Relaxed structures from a DFT study of interstitial H at the coincidence interface of NiAl(110) with Si-terminated 3C-SiC(111)

They can include metastable forms and reference structures, such as a clean host or a free molecule. Learned potentials proposed many of the starting structures, and made any amorphous part.

A periodic cell (Al60C56HNi60Si56), relaxed in r2SCAN with the first 48 atoms held:
233
Lattice="0 8.0993 0 -14.3177 0 0 -0.8607 0.5559 22.5271" pbc="T T T"
Ni -14.124 4.299 0.047
Ni -2.781 4.528 0.047
Al -9.763 6.338 0.011
Al -7.002 6.496 0.005
Ni -11.021 0.296 0.065
Ni -5.818 0.423 0.099
Ni -11.247 4.211 0.06
Ni -5.642 4.622 0.052
Ni -8.423 0.362 0.175
Si -0.983 2.911 19.941
Si -4.018 3.498 19.939
Si -2.995 0.574 19.981
Si -6.059 1.154 20.046
Si -12.248 2.318 19.992
Si -7.07 4.089 19.998
Si -10.185 4.643 19.998
Si -13.252 5.197 19.985
Si -1.98 5.768 19.963
Si -5.034 6.35 19.972
Si -8.126 6.944 19.963
Si -11.228 7.547 19.997
Si -14.271 8.115 19.969
Si -9.154 1.729 20.083
C -5.705 2.917 20.533
C -12.92 6.954 20.512
C -13.958 1.771 20.632
C -2.678 2.324 20.575
C -11.867 4.051 20.627
C -14.94 4.632 20.563
C -3.672 5.217 20.558
C -6.752 5.821 20.614
C -9.829 6.373 20.64
C -1.64 7.537 20.566
C -7.776 0.564 20.729
C -10.888 1.192 20.685
C -8.787 3.513 20.653
C -4.682 8.102 20.661
Ni -14.864 0.825 22.399
Ni -3.714 1.017 22.411
Al -13.605 2.851 22.443
Al -10.721 2.905 22.385
Al -2.242 3.004 22.447
Ni -9.293 4.966 22.406
Al -13.447 6.874 22.447
Al -7.948 3.015 22.503
Al -5.167 3.062 22.468
Al -2.092 6.977 22.46
Al -5.022 7.127 22.519
Al -1.281 0.373 1.841
Al -12.694 0.327 1.909
Al -4.183 0.419 1.942
Ni -14.184 2.367 1.926
Ni -5.648 2.448 1.939
Ni -2.782 2.424 1.884
Ni -14.107 6.419 1.863
Ni -11.241 6.392 1.931
Ni -2.7 6.466 1.935
Ni -11.272 2.327 1.976
Ni -8.47 2.382 1.974
Al -12.704 4.374 1.978
Al -9.839 4.384 1.988
Al -7.048 4.44 1.993
Al -1.286 4.42 1.958
Al -4.183 4.459 1.99
Ni -8.423 6.455 2.032
Ni -5.603 6.502 2.025
Al -9.847 0.345 2.094
Al -7.04 0.399 2.109
Ni -14.171 0.389 3.889
Ni -2.711 0.352 3.898
Al -1.319 2.386 3.947
Al -1.252 6.452 3.94
Ni -11.323 0.384 4.018
Ni -5.573 0.353 4.022
Al -12.744 2.383 3.977
Al -9.865 2.395 4.044
Al -7.011 2.406 4.047
Al -4.162 2.397 3.991
Ni -14.164 4.403 3.969
Ni -11.301 4.395 3.991
Ni -8.447 4.424 4.012
Ni -5.595 4.443 3.994
Ni -2.721 4.436 3.979
Al -12.732 6.44 3.974
Al -9.889 6.43 4.047
Al -4.138 6.454 3.991
Ni -8.448 0.366 4.112
Al -7.023 6.441 4.061
Al -1.283 0.368 5.932
Al -12.777 0.372 5.996
Al -4.117 0.365 5.983
Ni -14.204 2.406 5.98
Ni -11.328 2.397 6.037
Ni -2.727 2.407 6.045
Al -12.746 4.428 6.005
Al -4.162 4.402 5.996
Al -1.285 4.415 5.958
Ni -14.176 6.43 6.014
Ni -5.566 6.434 6.038
Ni -2.691 6.423 5.991
Al -9.908 0.372 6.063
Al -6.982 0.366 6.066
Ni -8.434 2.366 6.093
Ni -5.558 2.37 6.087
Al -9.884 4.421 6.053
Al -7.013 4.4 6.055
Ni -11.341 6.453 6.06
Ni -8.457 6.458 6.086
Ni -5.499 0.311 8.038
Ni -2.682 0.282 7.955
Ni -14.229 0.427 7.991
Ni -11.361 0.446 8.05
Ni -8.427 0.363 8.045
Al -12.82 2.426 8.008
Ni -14.236 4.405 7.984
Ni -2.701 4.442 7.951
Al -4.099 6.409 8.019
Al -9.898 2.414 8.085
Al -6.966 2.372 8.136
Al -4.105 2.354 8.136
Al -1.351 2.387 8.056
Ni -11.365 4.437 8.075
Ni -8.448 4.408 8.1
Ni -5.54 4.393 8.07
Al -6.986 6.422 8.069
Al -1.24 6.443 8.057
Al -12.785 6.484 8.089
Al -9.918 6.472 8.087
Al -4.074 0.301 10.033
Al -12.806 0.415 10.011
Al -1.317 0.376 10.016
Ni -11.509 2.434 10.045
Al -4.099 4.37 10.016
Al -1.337 4.395 10.01
Al -12.839 4.495 9.991
Al -9.898 4.508 10.027
Ni -5.449 6.4 10.024
Al -6.959 0.324 10.055
Al -9.889 0.382 10.061
Ni -8.491 2.284 10.096
Ni -14.315 2.466 10.058
Al -7.002 4.422 10.055
Ni -2.62 6.349 10.064
Ni -8.4 6.523 10.067
Ni -11.341 6.595 10.156
Ni -5.504 2.265 10.256
Ni -14.166 6.542 10.315
Ni -2.746 2.305 10.845
H -10.751 3.319 11.064
Si -12.189 2.287 12.349
Si -2.054 5.787 12.338
Si -5.12 6.337 12.331
Si -6.075 1.158 12.431
Si -9.114 1.712 12.389
Si -0.931 2.857 12.367
Si -13.285 5.229 12.426
Si -8.156 6.886 12.38
Si -11.199 7.436 12.41
Si -14.26 7.993 12.415
Si -3.019 0.539 12.48
Si -4.092 3.432 12.485
Si -7.14 4.023 12.488
Si -10.196 4.634 12.53
C -10.839 1.119 13.021
C -13.905 1.681 13.002
C -2.669 2.3 13.048
C -0.67 4.614 13.018
C -3.738 5.194 13.029
C -4.729 8.071 13.046
C -7.777 0.543 13.053
C -5.771 2.874 13.121
C -8.836 3.446 13.105
C -11.916 4.035 13.068
C -6.785 5.772 13.085
C -9.832 6.355 13.134
C -12.888 6.919 13.123
C -1.66 7.493 13.067
Si -10.854 1.137 14.935
Si -13.923 1.711 14.922
Si -0.652 4.613 14.924
Si -3.721 5.195 14.932
Si -4.73 8.077 14.946
Si -7.79 0.558 14.954
Si -2.681 2.302 14.955
Si -5.762 2.876 15.001
Si -8.827 3.45 14.992
Si -11.9 4.035 14.961
Si -6.777 5.775 14.962
Si -9.835 6.355 14.996
Si -12.898 6.923 14.986
Si -1.659 7.498 14.954
C -1.314 1.149 15.549
C -2.347 4.047 15.546
C -12.556 0.574 15.573
C -4.382 1.72 15.574
C -7.459 2.296 15.614
C -10.529 2.877 15.594
C -13.602 3.456 15.552
C -5.41 4.626 15.583
C -8.471 5.198 15.603
C -11.536 5.772 15.604
C -14.609 6.349 15.569
C -3.362 6.932 15.562
C -6.425 7.516 15.584
C -9.49 8.103 15.597
Si -1.32 1.155 17.445
Si -13.596 3.469 17.449
Si -2.34 4.055 17.438
Si -12.566 0.579 17.466
Si -4.384 1.727 17.473
Si -7.451 2.305 17.513
Si -10.521 2.884 17.497
Si -5.403 4.63 17.468
Si -8.468 5.198 17.483
Si -11.541 5.775 17.486
Si -14.607 6.357 17.462
Si -3.356 6.939 17.457
Si -6.421 7.524 17.472
Si -9.495 8.11 17.487
C -3.017 0.582 18.081
C -6.085 1.148 18.127
C -12.232 2.318 18.102
C -0.979 2.897 18.054
C -4.03 3.478 18.052
C -7.102 4.058 18.103
C -10.167 4.628 18.11
C -13.239 5.199 18.078
C -1.989 5.792 18.062
C -5.056 6.377 18.084
C -8.127 6.954 18.093
C -11.189 7.531 18.104
C -14.271 8.116 18.07
C -9.154 1.738 18.163

A periodic cell (Al60C56HNi60Si56), relaxed in r2SCAN with the first 48 atoms held:
233
Lattice="0 8.0993 0 -14.3177 0 0 -0.8607 0.5559 22.5271" pbc="T T T"
Ni -14.124 4.299 0.047
Ni -2.781 4.528 0.047
Al -9.763 6.338 0.011
Al -7.002 6.496 0.005
Ni -11.021 0.296 0.065
Ni -5.818 0.423 0.099
Ni -11.247 4.211 0.06
Ni -5.642 4.622 0.052
Ni -8.423 0.362 0.175
Si -0.983 2.911 19.941
Si -4.018 3.498 19.939
Si -2.995 0.574 19.981
Si -6.059 1.154 20.046
Si -12.248 2.318 19.992
Si -7.07 4.089 19.998
Si -10.185 4.643 19.998
Si -13.252 5.197 19.985
Si -1.98 5.768 19.963
Si -5.034 6.35 19.972
Si -8.126 6.944 19.963
Si -11.228 7.547 19.997
Si -14.271 8.115 19.969
Si -9.154 1.729 20.083
C -5.705 2.917 20.533
C -12.92 6.954 20.512
C -13.958 1.771 20.632
C -2.678 2.324 20.575
C -11.867 4.051 20.627
C -14.94 4.632 20.563
C -3.672 5.217 20.558
C -6.752 5.821 20.614
C -9.829 6.373 20.64
C -1.64 7.537 20.566
C -7.776 0.564 20.729
C -10.888 1.192 20.685
C -8.787 3.513 20.653
C -4.682 8.102 20.661
Ni -14.864 0.825 22.399
Ni -3.714 1.017 22.411
Al -13.605 2.851 22.443
Al -10.721 2.905 22.385
Al -2.242 3.004 22.447
Ni -9.293 4.966 22.406
Al -13.447 6.874 22.447
Al -7.948 3.015 22.503
Al -5.167 3.062 22.468
Al -2.092 6.977 22.46
Al -5.022 7.127 22.519
Al -1.288 0.36 1.841
Al -12.697 0.312 1.905
Al -4.184 0.405 1.945
Ni -14.189 2.353 1.922
Ni -5.649 2.433 1.938
Ni -2.785 2.412 1.883
Ni -14.112 6.406 1.866
Ni -11.245 6.378 1.932
Ni -2.703 6.452 1.939
Ni -11.275 2.312 1.968
Ni -8.469 2.365 1.975
Al -12.708 4.359 1.978
Al -9.841 4.369 1.987
Al -7.049 4.425 1.993
Al -4.184 4.444 1.991
Al -1.29 4.405 1.958
Ni -8.423 6.438 2.032
Ni -5.602 6.487 2.03
Al -9.848 0.326 2.091
Al -7.039 0.378 2.11
Ni -2.715 0.316 3.904
Ni -14.181 0.352 3.879
Al -1.323 2.351 3.946
Al -1.257 6.417 3.946
Ni -11.331 0.348 4.006
Ni -5.574 0.317 4.03
Al -12.755 2.349 3.967
Al -9.875 2.359 4.032
Al -7.013 2.371 4.042
Al -4.161 2.363 3.991
Ni -14.172 4.37 3.97
Ni -11.308 4.36 3.993
Ni -8.451 4.38 4.011
Ni -5.597 4.402 3.993
Ni -2.725 4.402 3.985
Al -12.737 6.405 3.976
Al -9.893 6.394 4.047
Al -4.144 6.417 4
Ni -8.451 0.331 4.107
Al -7.027 6.403 4.066
Al -1.285 0.316 5.937
Al -12.791 0.317 5.983
Al -9.919 0.318 6.049
Al -4.121 0.313 5.996
Ni -11.348 2.344 6.015
Ni -14.209 2.354 5.979
Ni -2.724 2.352 6.048
Al -12.753 4.375 6.004
Al -4.171 4.35 6.007
Al -1.29 4.361 5.968
Ni -14.18 6.373 6.022
Ni -2.697 6.367 6
Al -6.992 0.314 6.068
Ni -8.451 2.319 6.064
Ni -5.56 2.317 6.068
Al -9.889 4.373 6.052
Al -7.023 4.354 6.057
Ni -11.347 6.402 6.071
Ni -8.467 6.416 6.094
Ni -5.575 6.389 6.052
Ni -2.675 0.211 7.962
Ni -8.459 0.309 8.041
Ni -14.224 0.354 8.001
Ni -11.382 0.355 8.016
Al -9.941 2.344 8.041
Al -12.822 2.352 8.009
Ni -14.228 4.339 7.994
Ni -2.706 4.378 7.966
Al -4.11 6.344 8.027
Ni -5.516 0.258 8.059
Al -7 2.305 8.082
Al -4.107 2.285 8.122
Al -1.348 2.321 8.069
Ni -8.458 4.331 8.119
Ni -5.563 4.315 8.091
Ni -11.376 4.36 8.067
Al -7.005 6.349 8.077
Al -12.786 6.405 8.099
Al -9.926 6.383 8.104
Al -1.239 6.374 8.06
Al -12.803 0.342 10.01
Al -9.939 0.297 10.043
Al -1.309 0.307 10.03
Ni -8.595 2.202 10.041
Ni -11.508 2.348 10.023
Al -4.111 4.287 10.019
Al -1.331 4.329 10.016
Al -12.809 4.393 10.015
Ni -5.44 6.329 10.04
Al -7 8.288 10.045
Al -4.059 8.325 10.043
Ni -14.299 2.397 10.077
Al -9.931 4.357 10.054
Al -7.023 4.371 10.088
Ni -2.613 6.289 10.059
Ni -8.438 6.441 10.087
Ni -5.571 2.096 10.186
Ni -11.355 6.51 10.188
Ni -14.142 6.437 10.31
H -7.114 2.348 10.687
Ni -2.741 2.268 10.857
Si -12.189 2.298 12.314
Si -2.047 5.792 12.338
Si -5.114 6.347 12.347
Si -6.048 1.17 12.449
Si -9.127 1.757 12.365
Si -0.926 2.86 12.379
Si -13.285 5.241 12.423
Si -8.151 6.902 12.389
Si -11.193 7.446 12.418
Si -14.255 8.01 12.423
Si -3.011 0.544 12.491
Si -4.076 3.45 12.493
Si -7.132 4.087 12.519
Si -10.194 4.64 12.486
C -7.773 0.576 13.023
C -10.835 1.134 13.009
C -13.897 1.692 13.006
C -11.912 4.043 13.045
C -0.666 4.62 13.022
C -3.728 5.208 13.041
C -2.662 2.307 13.053
C -5.764 2.899 13.115
C -8.825 3.471 13.107
C -6.776 5.816 13.12
C -9.829 6.361 13.126
C -12.886 6.931 13.123
C -1.651 7.498 13.069
C -4.716 8.08 13.06
Si -7.786 0.577 14.942
Si -10.85 1.149 14.927
Si -13.917 1.719 14.923
Si -11.895 4.04 14.947
Si -0.647 4.619 14.926
Si -3.714 5.205 14.94
Si -2.676 2.309 14.961
Si -5.759 2.891 14.998
Si -8.822 3.466 14.987
Si -6.773 5.798 14.98
Si -9.831 6.363 14.989
Si -12.894 6.931 14.986
Si -1.653 7.504 14.957
Si -4.725 8.087 14.958
C -2.342 4.053 15.55
C -12.55 0.582 15.573
C -1.309 1.155 15.551
C -4.379 1.732 15.577
C -7.456 2.31 15.61
C -10.525 2.887 15.589
C -13.596 3.463 15.55
C -5.406 4.639 15.588
C -8.468 5.211 15.608
C -11.532 5.777 15.598
C -14.604 6.355 15.57
C -3.356 6.941 15.569
C -6.423 7.537 15.591
C -9.484 8.113 15.586
Si -1.317 1.159 17.447
Si -13.592 3.474 17.448
Si -2.337 4.059 17.441
Si -12.562 0.584 17.465
Si -4.383 1.735 17.475
Si -7.449 2.311 17.511
Si -10.519 2.89 17.493
Si -5.401 4.636 17.471
Si -8.467 5.205 17.485
Si -11.538 5.779 17.482
Si -14.603 6.361 17.463
Si -3.353 6.945 17.46
Si -6.42 7.535 17.476
Si -9.492 8.116 17.481
C -3.015 0.587 18.082
C -6.083 1.157 18.13
C -12.229 2.322 18.101
C -0.975 2.901 18.055
C -4.028 3.483 18.054
C -7.101 4.064 18.103
C -10.166 4.632 18.11
C -13.236 5.202 18.078
C -1.986 5.796 18.064
C -5.055 6.384 18.084
C -8.125 6.96 18.094
C -11.186 7.534 18.102
C -14.268 8.12 18.07
C -9.152 1.743 18.16

A periodic cell (Al60C56HNi60Si56), relaxed in r2SCAN with the first 48 atoms held:
233
Lattice="0 8.0993 0 -14.3177 0 0 -0.8607 0.5559 22.5271" pbc="T T T"
Ni -14.124 4.299 0.047
Ni -2.781 4.528 0.047
Al -9.763 6.338 0.011
Al -7.002 6.496 0.005
Ni -11.021 0.296 0.065
Ni -5.818 0.423 0.099
Ni -11.247 4.211 0.06
Ni -5.642 4.622 0.052
Ni -8.423 0.362 0.175
Si -0.983 2.911 19.941
Si -4.018 3.498 19.939
Si -2.995 0.574 19.981
Si -6.059 1.154 20.046
Si -12.248 2.318 19.992
Si -7.07 4.089 19.998
Si -10.185 4.643 19.998
Si -13.252 5.197 19.985
Si -1.98 5.768 19.963
Si -5.034 6.35 19.972
Si -8.126 6.944 19.963
Si -11.228 7.547 19.997
Si -14.271 8.115 19.969
Si -9.154 1.729 20.083
C -5.705 2.917 20.533
C -12.92 6.954 20.512
C -13.958 1.771 20.632
C -2.678 2.324 20.575
C -11.867 4.051 20.627
C -14.94 4.632 20.563
C -3.672 5.217 20.558
C -6.752 5.821 20.614
C -9.829 6.373 20.64
C -1.64 7.537 20.566
C -7.776 0.564 20.729
C -10.888 1.192 20.685
C -8.787 3.513 20.653
C -4.682 8.102 20.661
Ni -14.864 0.825 22.399
Ni -3.714 1.017 22.411
Al -13.605 2.851 22.443
Al -10.721 2.905 22.385
Al -2.242 3.004 22.447
Ni -9.293 4.966 22.406
Al -13.447 6.874 22.447
Al -7.948 3.015 22.503
Al -5.167 3.062 22.468
Al -2.092 6.977 22.46
Al -5.022 7.127 22.519
Al -1.277 0.372 1.835
Al -12.689 0.324 1.904
Al -4.179 0.417 1.939
Ni -14.179 2.365 1.923
Ni -5.644 2.445 1.938
Ni -2.779 2.422 1.883
Ni -14.103 6.416 1.861
Ni -11.237 6.389 1.928
Ni -2.695 6.464 1.931
Ni -11.267 2.323 1.971
Ni -8.465 2.376 1.976
Al -12.699 4.371 1.975
Al -9.834 4.38 1.987
Al -7.044 4.436 1.993
Al -1.282 4.417 1.954
Al -4.179 4.457 1.988
Ni -8.419 6.45 2.026
Ni -5.598 6.499 2.022
Al -9.842 0.341 2.09
Al -7.035 0.395 2.107
Ni -2.698 0.347 3.889
Ni -14.165 0.383 3.876
Al -1.308 2.381 3.941
Al -1.241 6.446 3.934
Ni -5.564 0.35 4.018
Ni -11.315 0.379 4.008
Al -12.736 2.378 3.97
Al -9.858 2.391 4.04
Al -7.003 2.402 4.047
Al -4.152 2.393 3.988
Ni -14.154 4.397 3.963
Ni -11.295 4.389 3.991
Ni -8.44 4.42 4.013
Ni -5.586 4.437 3.993
Ni -2.709 4.43 3.977
Al -12.724 6.434 3.968
Al -9.883 6.425 4.042
Al -4.125 6.448 3.982
Ni -8.439 0.364 4.105
Al -7.015 6.436 4.055
Al -1.266 0.358 5.923
Al -12.776 0.361 5.976
Al -4.091 0.359 5.966
Ni -14.191 2.398 5.974
Ni -11.323 2.386 6.028
Ni -2.702 2.4 6.038
Al -12.734 4.417 6.003
Al -4.144 4.392 5.99
Al -1.266 4.405 5.955
Ni -14.164 6.417 6.01
Ni -5.542 6.428 6.021
Ni -2.671 6.41 5.982
Al -9.896 0.362 6.053
Al -6.97 0.361 6.059
Ni -8.427 2.36 6.094
Ni -5.542 2.365 6.084
Al -9.875 4.413 6.051
Al -7.004 4.393 6.053
Ni -11.338 6.449 6.057
Ni -8.448 6.455 6.071
Ni -2.653 0.268 7.943
Ni -2.673 4.426 7.943
Ni -5.45 0.307 8.005
Ni -14.21 0.41 7.987
Ni -11.378 0.416 8.004
Ni -8.42 0.353 8.038
Al -12.805 2.408 8.009
Ni -14.213 4.389 7.989
Al -6.948 6.406 8.027
Al -4.072 6.392 8.006
Al -4.077 2.344 8.126
Al -9.899 2.398 8.078
Al -6.958 2.368 8.13
Al -1.327 2.371 8.059
Ni -11.357 4.408 8.074
Ni -8.443 4.391 8.104
Ni -5.514 4.373 8.059
Al -9.922 6.44 8.069
Al -1.221 6.427 8.053
Al -12.775 6.457 8.091
Ni -8.378 6.468 9.907
Al -6.884 0.336 9.978
Al -4.039 0.288 10.016
Al -12.796 0.395 10.002
Al -9.939 0.382 9.998
Al -1.293 0.355 10.015
Ni -11.503 2.406 10.031
Al -4.074 4.361 10.005
Al -1.313 4.375 10.011
Al -12.798 4.458 10.013
Ni -5.426 6.394 10.005
Ni -8.528 2.252 10.104
Ni -14.285 2.444 10.066
Al -9.901 4.43 10.057
Al -6.977 4.405 10.051
Ni -2.601 6.331 10.056
Ni -5.46 2.271 10.233
Ni -11.347 6.583 10.164
Ni -14.149 6.497 10.314
Ni -2.727 2.292 10.842
H -8.434 7.367 11.128
Si -12.201 2.292 12.317
Si -2.066 5.787 12.332
Si -5.133 6.347 12.314
Si -6.092 1.154 12.421
Si -9.145 1.732 12.382
Si -0.94 2.857 12.373
Si -13.3 5.236 12.423
Si -11.211 7.442 12.411
Si -14.27 7.999 12.418
Si -3.03 0.54 12.477
Si -4.106 3.428 12.473
Si -7.159 4.022 12.481
Si -10.206 4.617 12.488
Si -8.175 6.897 12.625
C -10.854 1.123 13.022
C -13.913 1.684 13.001
C -2.682 2.301 13.046
C -11.926 4.037 13.049
C -0.682 4.616 13.018
C -3.756 5.194 13.02
C -4.742 8.074 13.044
C -7.794 0.568 13.094
C -5.787 2.875 13.115
C -8.844 3.448 13.12
C -6.791 5.771 13.102
C -12.899 6.923 13.125
C -1.671 7.492 13.065
C -9.86 6.341 13.156
Si -10.867 1.141 14.935
Si -13.931 1.712 14.919
Si -0.66 4.614 14.922
Si -3.728 5.197 14.926
Si -4.738 8.08 14.945
Si -7.799 0.578 14.987
Si -2.688 2.303 14.952
Si -5.77 2.876 14.998
Si -8.835 3.454 14.997
Si -11.908 4.033 14.95
Si -6.78 5.774 14.987
Si -9.858 6.351 15.019
Si -12.909 6.926 14.987
Si -1.667 7.499 14.952
C -1.322 1.15 15.547
C -13.609 3.457 15.549
C -2.355 4.048 15.543
C -12.565 0.576 15.575
C -4.39 1.722 15.573
C -7.465 2.308 15.629
C -10.538 2.879 15.595
C -5.415 4.625 15.585
C -8.481 5.201 15.613
C -11.552 5.769 15.609
C -14.618 6.35 15.569
C -3.371 6.932 15.559
C -6.433 7.52 15.592
C -9.502 8.105 15.604
Si -1.325 1.156 17.444
Si -13.601 3.47 17.447
Si -2.344 4.056 17.436
Si -12.572 0.58 17.466
Si -4.388 1.728 17.473
Si -7.454 2.309 17.522
Si -10.528 2.886 17.497
Si -5.405 4.63 17.471
Si -8.474 5.199 17.491
Si -11.55 5.774 17.49
Si -14.612 6.358 17.462
Si -3.36 6.94 17.455
Si -6.424 7.526 17.479
Si -9.503 8.112 17.493
C -3.021 0.582 18.079
C -6.088 1.15 18.13
C -12.236 2.319 18.102
C -0.983 2.898 18.053
C -4.033 3.478 18.052
C -7.105 4.061 18.107
C -10.173 4.629 18.112
C -13.245 5.198 18.079
C -1.993 5.793 18.061
C -5.059 6.378 18.084
C -8.131 6.956 18.095
C -11.195 7.531 18.105
C -14.276 8.117 18.07
C -9.158 1.74 18.164

A periodic cell (Al60C56HNi60Si56), relaxed in r2SCAN with the first 48 atoms held:
233
Lattice="0 8.0993 0 -14.3177 0 0 -0.8607 0.5559 22.5271" pbc="T T T"
Ni -14.124 4.299 0.047
Ni -2.781 4.528 0.047
Al -9.763 6.338 0.011
Al -7.002 6.496 0.005
Ni -11.021 0.296 0.065
Ni -5.818 0.423 0.099
Ni -11.247 4.211 0.06
Ni -5.642 4.622 0.052
Ni -8.423 0.362 0.175
Si -0.983 2.911 19.941
Si -4.018 3.498 19.939
Si -2.995 0.574 19.981
Si -6.059 1.154 20.046
Si -12.248 2.318 19.992
Si -7.07 4.089 19.998
Si -10.185 4.643 19.998
Si -13.252 5.197 19.985
Si -1.98 5.768 19.963
Si -5.034 6.35 19.972
Si -8.126 6.944 19.963
Si -11.228 7.547 19.997
Si -14.271 8.115 19.969
Si -9.154 1.729 20.083
C -5.705 2.917 20.533
C -12.92 6.954 20.512
C -13.958 1.771 20.632
C -2.678 2.324 20.575
C -11.867 4.051 20.627
C -14.94 4.632 20.563
C -3.672 5.217 20.558
C -6.752 5.821 20.614
C -9.829 6.373 20.64
C -1.64 7.537 20.566
C -7.776 0.564 20.729
C -10.888 1.192 20.685
C -8.787 3.513 20.653
C -4.682 8.102 20.661
Ni -14.864 0.825 22.399
Ni -3.714 1.017 22.411
Al -13.605 2.851 22.443
Al -10.721 2.905 22.385
Al -2.242 3.004 22.447
Ni -9.293 4.966 22.406
Al -13.447 6.874 22.447
Al -7.948 3.015 22.503
Al -5.167 3.062 22.468
Al -2.092 6.977 22.46
Al -5.022 7.127 22.519
Al -1.28 0.372 1.842
Al -12.692 0.327 1.907
Al -4.18 0.418 1.943
Ni -14.182 2.367 1.924
Ni -5.646 2.449 1.937
Ni -2.78 2.422 1.881
Ni -14.106 6.418 1.867
Ni -11.24 6.393 1.932
Ni -2.697 6.464 1.941
Ni -11.269 2.325 1.97
Ni -8.469 2.381 1.971
Al -12.701 4.375 1.976
Al -9.837 4.385 1.987
Al -7.046 4.44 1.994
Al -1.285 4.421 1.958
Al -4.179 4.46 1.992
Ni -8.42 6.455 2.032
Ni -5.599 6.501 2.029
Al -9.844 0.344 2.091
Al -7.036 0.398 2.108
Ni -14.167 0.39 3.886
Ni -2.705 0.357 3.901
Al -1.311 2.389 3.944
Al -1.249 6.457 3.95
Ni -11.319 0.385 4.013
Ni -5.568 0.357 4.023
Al -12.736 2.385 3.968
Al -9.861 2.396 4.037
Al -7.012 2.409 4.039
Al -4.158 2.4 3.987
Ni -14.157 4.407 3.967
Ni -11.296 4.398 3.99
Ni -8.446 4.426 4.012
Ni -5.591 4.444 3.996
Ni -2.713 4.435 3.982
Al -12.727 6.442 3.978
Al -9.886 6.431 4.046
Al -4.13 6.458 4
Ni -8.443 0.365 4.107
Al -7.018 6.442 4.063
Al -1.272 0.377 5.941
Al -12.771 0.372 5.993
Al -4.112 0.375 5.988
Ni -14.178 2.414 5.964
Ni -11.322 2.396 6.025
Ni -2.715 2.43 6.029
Al -12.734 4.432 6.006
Al -4.157 4.415 5.996
Al -1.269 4.429 5.962
Ni -14.165 6.437 6.027
Ni -5.561 6.44 6.045
Ni -2.682 6.44 6.016
Al -9.899 0.371 6.054
Al -6.979 0.368 6.064
Ni -8.433 2.369 6.087
Ni -5.57 2.38 6.064
Al -9.878 4.421 6.052
Al -7.014 4.406 6.055
Ni -11.33 6.46 6.073
Ni -8.455 6.459 6.085
Ni -5.507 0.312 8.045
Ni -2.672 0.307 7.989
Ni -14.202 0.423 8.009
Ni -11.346 0.418 8.025
Ni -8.431 0.364 8.035
Al -12.788 2.413 8.012
Al -1.291 2.406 8.006
Ni -14.2 4.412 8.002
Ni -2.689 4.434 7.952
Al -4.095 6.409 8.032
Al -9.899 2.404 8.081
Al -6.98 2.37 8.134
Al -4.145 2.376 8.078
Ni -11.351 4.421 8.073
Ni -8.448 4.404 8.106
Ni -5.551 4.399 8.072
Al -9.905 6.449 8.104
Al -6.989 6.421 8.069
Al -1.227 6.44 8.069
Al -12.765 6.47 8.102
H -2.73 1.39 9.143
Al -12.773 0.398 10.015
Al -9.889 0.375 10.049
Ni -14.278 2.437 10.044
Ni -11.481 2.403 10.038
Al -4.092 4.349 10.015
Al -12.782 4.447 10.021
Al -1.321 4.367 10.017
Ni -5.459 6.375 10.027
Al -6.977 0.322 10.054
Al -4.112 0.26 10.082
Al -1.256 0.326 10.061
Ni -8.536 2.304 10.107
Al -9.905 4.443 10.058
Al -7.007 4.416 10.06
Ni -2.609 6.328 10.07
Ni -8.394 6.518 10.066
Ni -5.516 2.245 10.23
Ni -11.325 6.582 10.173
Ni -14.114 6.472 10.313
Ni -2.736 2.305 10.885
Si -12.197 2.29 12.32
Si -2.061 5.782 12.343
Si -5.132 6.331 12.336
Si -6.085 1.159 12.428
Si -9.137 1.732 12.382
Si -0.936 2.855 12.383
Si -13.297 5.234 12.43
Si -8.167 6.885 12.379
Si -11.203 7.437 12.416
Si -14.262 7.997 12.433
Si -3.022 0.531 12.484
Si -4.097 3.432 12.494
Si -7.153 4.022 12.496
Si -10.204 4.622 12.492
C -7.792 0.549 13.041
C -10.849 1.12 13.017
C -13.908 1.684 13.006
C -11.923 4.034 13.049
C -0.677 4.613 13.024
C -3.745 5.193 13.034
C -4.737 8.069 13.044
C -2.676 2.295 13.06
C -5.778 2.874 13.12
C -8.843 3.448 13.116
C -6.795 5.772 13.088
C -9.84 6.345 13.125
C -12.893 6.92 13.13
C -1.662 7.488 13.073
Si -7.798 0.56 14.948
Si -10.86 1.137 14.932
Si -13.926 1.71 14.924
Si -0.656 4.612 14.928
Si -3.726 5.194 14.936
Si -4.736 8.076 14.946
Si -2.685 2.3 14.96
Si -5.768 2.874 15.001
Si -8.832 3.451 14.994
Si -11.903 4.032 14.951
Si -6.784 5.775 14.964
Si -9.839 6.352 14.988
Si -12.902 6.922 14.99
Si -1.662 7.496 14.959
C -2.351 4.045 15.549
C -12.56 0.574 15.576
C -1.317 1.147 15.552
C -4.388 1.719 15.576
C -7.464 2.295 15.615
C -10.535 2.876 15.593
C -13.604 3.456 15.552
C -5.416 4.625 15.584
C -8.476 5.198 15.605
C -11.54 5.769 15.601
C -14.612 6.348 15.573
C -3.367 6.931 15.564
C -6.432 7.517 15.581
C -9.495 8.102 15.592
Si -1.322 1.154 17.447
Si -13.597 3.469 17.449
Si -2.342 4.054 17.44
Si -12.568 0.579 17.467
Si -4.388 1.727 17.474
Si -7.454 2.304 17.513
Si -10.525 2.884 17.495
Si -5.406 4.629 17.468
Si -8.471 5.198 17.484
Si -11.542 5.774 17.484
Si -14.609 6.356 17.464
Si -3.359 6.939 17.458
Si -6.424 7.524 17.471
Si -9.498 8.109 17.484
C -3.02 0.581 18.082
C -6.088 1.148 18.128
C -12.234 2.317 18.103
C -0.98 2.897 18.055
C -4.033 3.477 18.053
C -7.105 4.058 18.104
C -10.169 4.627 18.111
C -13.24 5.198 18.079
C -1.991 5.792 18.063
C -5.06 6.378 18.083
C -8.129 6.954 18.093
C -11.191 7.53 18.104
C -14.273 8.116 18.071
C -9.157 1.737 18.162
